Relaxed structures: F-43m ZnTe(110) on Ia-3 Lu2O3(110)

6 cells of ZnTe(110) on 2 of Lu2O3(110), with [1-1-1] along [001]; the film is strained by −2.9% and −2.9% in the plane and +2.3% along its normal. The learned potential PET-MAD placed the film on the substrate, for up to three pairs of terminations. DFT then relaxed up to 6 Å on each side of the interface, with the rest of the substrate held and the rest of the film rigid, and the same atoms of each slab alone.

The strained slab of F-43m ZnTe(110) alone (54 Te and 54 Zn atoms), relaxed in r2SCAN+rVV10:
108
Lattice="5.9118 8.3605 0 -11.8235 8.3605 0 0 0 32" pbc="T T F"
Te -3.058 3.818 6.976
Te -8.971 7.995 6.977
Te -3.061 7.997 6.976
Te 2.85 7.997 6.98
Te -8.973 12.174 6.979
Te -3.059 12.176 6.978
Zn -4.299 5.907 7.749
Zn 1.611 5.906 7.75
Zn -4.3 10.087 7.749
Zn 1.614 10.088 7.748
Zn -4.299 14.266 7.749
Zn -10.211 10.084 7.75
Zn -1.855 3.818 9.306
Zn -7.766 7.997 9.306
Zn -1.854 7.999 9.305
Zn 4.058 7.998 9.306
Zn -7.765 12.178 9.306
Zn -1.853 12.18 9.306
Te -0.299 1.728 9.459
Te -6.209 5.908 9.458
Te -0.299 5.907 9.458
Te -6.209 10.086 9.459
Te -0.299 10.088 9.457
Te -6.21 14.267 9.458
Zn 1.147 1.719 11.639
Te -3.226 3.809 11.58
Te 2.686 3.81 11.579
Zn -4.765 5.9 11.639
Zn 1.146 5.9 11.639
Te -9.138 7.989 11.58
Te -3.226 7.99 11.579
Te 2.686 7.989 11.58
Zn -4.765 10.08 11.64
Zn 1.147 10.08 11.639
Te -3.225 12.169 11.58
Zn -4.765 14.26 11.639
Te -0.294 1.714 13.801
Zn -1.826 3.805 13.801
Te -6.206 5.894 13.801
Te -0.294 5.894 13.801
Zn -7.738 7.985 13.801
Zn -1.826 7.985 13.801
Zn 4.085 7.985 13.801
Te -6.206 10.074 13.801
Te -0.294 10.074 13.801
Zn -7.738 12.165 13.801
Zn -1.826 12.165 13.801
Te -6.206 14.254 13.801
Zn 1.13 1.714 16.001
Te -3.25 3.804 16.001
Te 2.662 3.804 16.001
Zn -4.782 5.895 16.001
Zn 1.13 5.895 16.001
Te -9.162 7.984 16.001
Te -3.25 7.984 16.001
Te 2.662 7.984 16.001
Zn -4.782 10.075 16.001
Zn 1.13 10.075 16.001
Te -3.25 12.164 16.001
Zn -4.782 14.255 16.001
Te -0.294 1.714 18.201
Zn -1.826 3.805 18.201
Te -6.206 5.894 18.201
Te -0.294 5.894 18.201
Zn -7.738 7.985 18.201
Zn -1.826 7.985 18.201
Zn 4.085 7.985 18.201
Te -6.206 10.074 18.201
Te -0.294 10.074 18.201
Zn -7.738 12.165 18.201
Zn -1.826 12.165 18.201
Te -6.206 14.254 18.201
Zn 1.144 1.71 20.363
Te -3.227 3.799 20.424
Te 2.685 3.8 20.424
Zn -4.768 5.891 20.363
Zn 1.144 5.891 20.363
Te -9.138 7.98 20.424
Te -3.227 7.98 20.424
Te 2.685 7.98 20.424
Zn -4.768 10.071 20.363
Zn 1.144 10.071 20.363
Te -3.227 12.16 20.424
Zn -4.768 14.251 20.363
Te -0.302 1.704 22.55
Te -6.214 5.885 22.55
Te -0.302 5.885 22.55
Te -6.214 10.065 22.55
Te -0.302 10.065 22.55
Te -6.214 14.245 22.55
Zn -1.857 3.795 22.699
Zn -7.769 7.975 22.699
Zn -1.857 7.975 22.699
Zn 4.055 7.975 22.699
Zn -7.769 12.155 22.699
Zn -1.857 12.155 22.699
Zn -4.301 5.884 24.259
Zn 1.611 5.884 24.259
Zn -10.213 10.064 24.259
Zn -4.301 10.064 24.259
Zn 1.611 10.064 24.259
Zn -4.301 14.245 24.259
Te -3.061 3.793 25.024
Te -8.973 7.974 25.024
Te -3.061 7.974 25.024
Te 2.85 7.974 25.024
Te -8.973 12.154 25.024
Te -3.061 12.154 25.024

The interface (80 Lu, 120 O, 54 Te and 54 Zn atoms), relaxed in r2SCAN+rVV10:
308
Lattice="5.9118 8.3605 0 -11.8235 8.3605 0 0 0 50.4" pbc="T T F"
O 0.826 4.126 6.581
O -2.13 12.486 6.581
O -8.106 10.649 6.664
O 0.762 10.649 6.664
O -2.43 5.718 6.803
O -6.493 6.754 6.822
O 2.374 6.754 6.822
Lu -7.642 8.573 6.811
Lu 1.225 8.573 6.811
O -5.386 14.079 6.803
Lu 1.488 2.146 6.985
Lu -4.407 6.322 7.022
Lu 4.46 6.322 7.022
Lu -1.467 10.507 6.985
O -0.664 1.874 7.172
Lu -1.201 4.028 7.163
O -9.637 8.367 7.204
O -0.769 8.367 7.204
O -3.62 10.235 7.172
Lu -4.157 12.388 7.163
Lu -7.2 5.172 8.253
Lu 1.668 5.172 8.253
O -3.788 7.588 8.534
O 5.08 7.588 8.534
O -4.957 5.049 8.564
Lu -1.661 7.018 8.582
O -6.746 9.131 8.592
O 2.121 9.131 8.592
O -7.913 13.41 8.564
Lu -4.617 15.379 8.582
Lu -7.57 11.251 8.668
Lu 1.298 11.251 8.668
O -2.498 3.281 8.83
O -0.438 5.22 8.819
O -5.454 11.641 8.83
O -3.393 13.58 8.819
Lu -1.642 1.225 8.927
O 1.997 2.998 8.863
Lu -4.598 9.585 8.927
O -0.959 11.359 8.863
O -9.585 8.261 10.183
O -0.718 8.261 10.183
O -6.9 6.208 10.261
O 1.968 6.208 10.261
Lu -4.64 6.411 10.31
Lu 4.228 6.411 10.31
O -0.435 2.232 10.455
Lu -1.466 4.191 10.527
Lu -7.395 8.357 10.542
Lu 1.472 8.357 10.542
O -3.391 10.593 10.455
Lu -4.421 12.552 10.527
O -2.509 6.129 10.602
O -5.465 14.489 10.602
Lu -10.138 10.319 10.755
Lu -1.271 10.319 10.755
O -7.888 10.516 10.761
O 0.979 10.516 10.761
O -5.194 8.432 10.867
O 3.674 8.432 10.867
Lu -10.15 7.177 12.113
Lu -1.282 7.177 12.113
O -2.507 3.132 12.189
O -4.941 5.407 12.197
O -5.463 11.492 12.189
O -7.896 13.767 12.197
O -0.449 5.082 12.274
O -3.405 13.442 12.274
Lu -1.282 1.322 12.353
O 1.985 3.361 12.432
Lu -7.194 5.503 12.353
Lu 1.674 5.503 12.353
Lu -4.238 9.683 12.353
O -0.971 11.721 12.432
O -8.035 7.595 12.509
O 0.832 7.595 12.509
O -10.991 9.131 12.517
O -2.123 9.131 12.517
Lu -4.63 3.274 12.593
Lu -7.586 11.634 12.593
O -5.079 8.356 13.843
O 3.788 8.356 13.843
Lu -1.674 4.319 13.923
O -2.252 6.504 13.928
Lu -4.63 12.679 13.923
O -5.208 14.865 13.928
O -8.164 10.13 14.078
O 0.703 10.13 14.078
Lu 1.478 2.09 14.163
O -0.704 2.41 14.248
Lu -4.434 6.27 14.163
Lu 4.434 6.27 14.163
Lu -1.478 10.451 14.163
O -3.659 10.771 14.248
O -6.615 6.037 14.398
O 2.252 6.037 14.398
Lu -7.194 8.222 14.403
Lu 1.674 8.222 14.403
O -3.788 4.185 14.483
O -6.744 12.545 14.483
Lu -1.282 0.906 15.733
Lu -4.238 9.267 15.733
O 2.123 3.41 15.809
O -0.832 4.946 15.817
O -0.832 11.77 15.809
O -3.788 13.306 15.817
O -10.852 9.18 15.894
O -1.985 9.18 15.894
Lu -1.674 7.038 15.973
Lu -7.586 11.219 15.973
Lu 1.282 11.219 15.973
Lu -4.63 15.399 15.973
O -3.927 7.134 16.129
O 4.941 7.134 16.129
O -8.419 7.459 16.052
O 0.449 7.459 16.052
O -6.361 9.409 16.137
O 2.507 9.409 16.137
Lu -7.586 5.364 16.213
Lu 1.282 5.364 16.213
O -0.971 2.046 17.548
Lu 1.282 2.229 17.543
O -3.659 4.094 17.463
O -3.927 10.406 17.548
Lu -1.674 10.589 17.543
O -6.615 12.454 17.463
O -6.361 6.411 17.698
O 2.507 6.411 17.698
Lu -1.478 4.18 17.783
Lu -7.39 8.361 17.783
Lu 1.478 8.361 17.783
Lu -4.434 12.541 17.783
O -8.419 10.31 17.868
O 0.449 10.31 17.868
Lu -4.238 6.132 18.023
O -1.985 6.315 18.018
Lu -7.194 14.492 18.023
O -4.941 14.675 18.018
O 0.704 4.267 18.103
O -2.252 12.627 18.103
Lu -7.222 11.36 19.339
Lu -4.221 3.019 19.352
O -8.442 7.318 19.414
O 0.441 7.304 19.424
O -1.992 9.575 19.417
O -6.372 9.271 19.496
O 2.522 9.261 19.504
O -10.832 9.585 19.474
Lu -1.284 1.331 19.586
Lu -7.183 5.514 19.579
Lu 1.692 5.498 19.584
O -3.924 7.553 19.638
Lu -4.247 9.659 19.556
O -5.083 4.972 19.734
O 4.974 7.534 19.666
O -5.096 11.778 19.744
O -8.024 13.317 19.73
O -2.094 3.439 19.768
Lu -1.687 7.463 19.794
Lu -4.642 15.812 19.828
O 0.928 4.128 21.129
Lu -7.582 8.488 21.148
O -8.228 10.671 21.143
O 0.685 10.654 21.104
O -2.175 12.585 21.142
Lu 1.281 8.491 21.154
O -2.282 5.984 21.322
Lu 1.45 2.058 21.448
O -6.648 6.591 21.444
Lu -1.472 10.453 21.408
O -5.108 14.312 21.411
Lu -4.479 6.341 21.461
Lu 4.414 6.261 21.462
O 2.266 6.593 21.453
O -0.711 1.876 21.626
O -3.666 10.206 21.59
Lu -4.292 12.335 21.587
Lu -1.286 4.066 21.746
O -0.846 8.375 21.745
O -9.699 8.354 21.834
O -5.005 4.883 22.825
O -6.597 9.188 22.846
Lu 1.71 5.064 22.891
O 5.148 7.675 22.893
O -7.968 13.214 22.914
Lu -1.202 13.371 22.888
Lu -1.705 7.023 23.046
O 2.127 9.155 22.983
O -3.726 7.674 23.072
Lu -7.528 11.199 23.088
Lu 1.252 11.219 23.113
O -2.494 3.172 23.227
O -0.324 5.466 23.186
O -5.449 11.625 23.163
Lu -4.676 15.41 23.151
Lu 4.114 9.507 23.267
Lu -4.671 9.556 23.315
O -0.953 11.269 23.269
O 1.934 2.894 23.548
O -3.033 14.134 23.899
Zn -10.086 10.716 25.373
Te 2.035 7.085 25.72
Zn -2.612 13.508 25.662
Te 0.165 0.255 25.856
Te -5.884 4.357 25.941
Te -1.951 5.691 25.924
Te -7.689 9.777 25.934
Te -3.703 11.126 25.925
Zn -6.107 11.706 26.49
Zn -4.332 6.234 26.603
Zn -0.326 7.524 26.623
Zn 3.599 8.911 26.571
Te 1.128 3.613 27.911
Zn 2.449 5.827 28.03
Te -8.812 6.441 28.033
Zn -1.306 4.435 28.145
Te -6.824 13.555 28.144
Te -2.936 2.372 28.239
Zn -3.368 10.072 28.244
Zn 0.447 11.53 28.183
Zn -5.31 15.713 28.178
Te -4.918 7.988 28.346
Zn -7.448 8.636 28.261
Te -0.891 9.306 28.344
Zn 1.487 2.472 30.282
Te 2.07 7.14 30.326
Zn -2.451 13.58 30.331
Te 0.065 0.282 30.383
Te -5.876 4.448 30.42
Te -1.879 5.765 30.361
Zn -4.357 6.545 30.43
Zn 3.468 9.329 30.408
Te -7.862 10.038 30.411
Te -3.896 11.427 30.41
Zn -6.384 12.184 30.353
Zn -0.401 7.893 30.473
Te -2.896 2.339 32.583
Te 1.045 3.732 32.583
Zn -1.437 4.48 32.583
Zn 2.504 5.873 32.583
Te -8.808 6.519 32.583
Te -4.867 7.912 32.583
Zn -7.349 8.66 32.583
Te -0.926 9.306 32.583
Zn -3.408 10.053 32.583
Zn 0.533 11.447 32.583
Te -6.838 13.486 32.583
Zn -5.378 15.627 32.583
Te 0.06 0.248 34.783
Zn 1.518 2.39 34.784
Te -5.852 4.429 34.783
Te -1.911 5.822 34.783
Zn -4.393 6.57 34.784
Te 2.03 7.216 34.783
Zn -0.452 7.963 34.784
Zn 3.489 9.357 34.784
Te -7.823 10.002 34.783
Te -3.882 11.396 34.783
Zn -6.364 12.144 34.784
Zn -2.423 13.537 34.784
Te -2.896 2.339 36.984
Te 1.045 3.732 36.984
Zn -1.437 4.48 36.984
Zn 2.504 5.873 36.984
Te -8.808 6.519 36.984
Te -4.867 7.912 36.984
Zn -7.349 8.66 36.984
Te -0.926 9.306 36.984
Zn -3.408 10.053 36.984
Zn 0.533 11.447 36.984
Te -6.838 13.486 36.984
Zn -5.378 15.627 36.984
Zn 1.527 2.378 39.145
Zn -4.385 6.558 39.145
Zn -0.444 7.952 39.145
Zn 3.498 9.345 39.145
Zn -6.355 12.132 39.145
Zn -2.414 13.525 39.145
Te 0.071 0.228 39.206
Te -5.84 4.408 39.206
Te -1.899 5.802 39.206
Te 2.042 7.195 39.206
Te -7.811 9.982 39.206
Te -3.87 11.375 39.206
Te -2.89 2.349 41.332
Te 1.051 3.743 41.332
Te -8.802 6.53 41.332
Te -4.861 7.923 41.332
Te -0.92 9.317 41.332
Te -6.832 13.497 41.332
Zn -1.438 4.512 41.482
Zn 2.503 5.905 41.482
Zn -7.35 8.692 41.482
Zn -3.409 10.086 41.482
Zn 0.532 11.479 41.482
Zn -5.38 15.659 41.482
Zn -4.223 6.12 43.042
Zn -0.282 7.513 43.042
Zn 3.659 8.907 43.042
Zn -10.135 10.3 43.042
Zn -6.193 11.693 43.042
Zn -2.252 13.087 43.042
Te -5.78 4.255 43.807
Te -1.839 5.648 43.807
Te 2.103 7.042 43.807
Te -11.692 8.435 43.807
Te -7.75 9.828 43.807
Te -3.809 11.222 43.807
